Relaxed structures: Fm-3m BaSe(100) on P42/mnm SnO2(100)

2 cells of BaSe(100) on 3 of SnO2(100), with [011] along [010]; the film is strained by +2.9% and +1.7% in the plane and −0.6% along its normal. The learned potential PET-MAD placed the film on the substrate, for up to three pairs of terminations. DFT then relaxed up to 6 Å on each side of the interface, with the rest of the substrate held and the rest of the film rigid, and the same atoms of each slab alone.

The interface (12 Ba, 48 O, 12 Se and 24 Sn atoms), relaxed in r2SCAN+rVV10:
96
Lattice="0 4.7519 0 -9.6145 0 0 0 0 50.4" pbc="T T F"
O -6.41 1.725 6.514
O -3.206 1.725 6.514
O -0.001 1.725 6.514
Sn -8.013 2.321 7.548
Sn -4.808 2.321 7.548
Sn -1.603 2.321 7.548
O -6.41 3.425 8.407
O -3.205 3.425 8.407
O 0 3.425 8.407
O -8.013 0.973 9.065
O -4.809 0.973 9.065
O -1.604 0.973 9.065
Sn -6.411 0.005 9.95
Sn -3.206 0.005 9.95
Sn -0.001 0.005 9.95
O -8.013 3.822 10.858
O -4.809 3.822 10.858
O -1.604 3.822 10.858
O -6.41 1.451 11.409
O -3.205 1.451 11.409
O 0 1.451 11.409
Sn -8.012 2.376 12.322
Sn -4.807 2.376 12.322
Sn -1.602 2.376 12.322
O -6.41 3.3 13.245
O -3.205 3.3 13.245
O 0 3.3 13.245
O -8.012 0.923 13.774
O -4.807 0.923 13.774
O -1.602 0.923 13.774
Sn -6.41 0 14.698
Sn -3.205 0 14.698
Sn 0 0 14.698
O -8.012 3.828 15.621
O -4.807 3.828 15.621
O -1.602 3.828 15.621
O -6.41 1.452 16.15
O -3.205 1.452 16.15
O 0 1.452 16.15
Sn -8.012 2.376 17.074
Sn -4.807 2.376 17.074
Sn -1.602 2.376 17.074
O -6.41 3.3 17.997
O -3.205 3.3 17.997
O 0 3.3 17.997
O -8.012 0.923 18.526
O -4.807 0.923 18.526
O -1.602 0.923 18.526
Sn -6.41 0 19.45
Sn -3.205 0 19.45
Sn 0 0 19.45
O -4.811 3.803 20.31
O -1.59 3.808 20.346
O -8.019 3.811 20.364
O -6.443 1.414 20.94
O -3.179 1.394 20.944
O -9.6 1.441 20.955
Sn -4.817 2.361 21.736
Sn -1.561 2.405 21.845
Sn -8.033 2.412 21.892
O -3.225 3.374 22.544
O -6.376 3.385 22.626
O 0 3.413 22.789
O -4.812 1.096 23.345
O -1.601 1.083 23.418
O -7.992 1.078 23.473
Sn -3.216 4.71 24.004
Sn -6.367 4.699 24.143
Sn -0.018 0.005 24.454
O -1.765 3.821 25.046
O -7.899 3.844 25.102
O -4.737 3.905 25.058
Se -0.248 1.048 27.003
Ba -2.927 3.327 27.278
Ba -7.426 3.312 27.505
Se -5.199 1.026 27.573
Ba -5.117 0.983 30.727
Ba -0.335 0.982 30.651
Se -2.684 3.364 30.656
Se -7.592 3.37 30.756
Se -5.134 0.991 33.976
Se -0.327 0.991 33.976
Ba -7.538 3.367 33.976
Ba -2.73 3.367 33.976
Ba -5.134 0.991 37.262
Ba -0.327 0.991 37.262
Se -7.538 3.367 37.262
Se -2.73 3.367 37.262
Se -5.135 0.996 40.554
Se -0.328 0.996 40.554
Ba -7.533 3.372 40.561
Ba -2.726 3.372 40.561
Ba -5.133 0.993 43.759
Ba -0.325 0.993 43.759
Se -7.538 3.37 43.786
Se -2.731 3.37 43.786

The strained slab of Fm-3m BaSe(100) alone (12 Ba and 12 Se atoms), relaxed in r2SCAN+rVV10:
24
Lattice="0 4.7519 0 -9.6145 0 0 0 0 30.24" pbc="T T F"
Se -5.094 1.038 6.954
Se -0.287 1.038 6.954
Ba -7.496 3.412 6.979
Ba -2.689 3.412 6.979
Ba -5.094 1.037 10.177
Ba -0.286 1.037 10.177
Se -7.499 3.416 10.184
Se -2.692 3.416 10.184
Se -5.094 1.034 13.476
Se -0.287 1.034 13.476
Ba -7.498 3.41 13.476
Ba -2.691 3.41 13.476
Ba -5.094 1.034 16.763
Ba -0.287 1.034 16.763
Se -7.498 3.41 16.763
Se -2.691 3.41 16.763
Se -5.096 1.039 20.055
Se -0.288 1.039 20.055
Ba -7.493 3.416 20.062
Ba -2.686 3.416 20.062
Ba -5.093 1.037 23.26
Ba -0.285 1.037 23.26
Se -7.498 3.414 23.286
Se -2.691 3.414 23.286
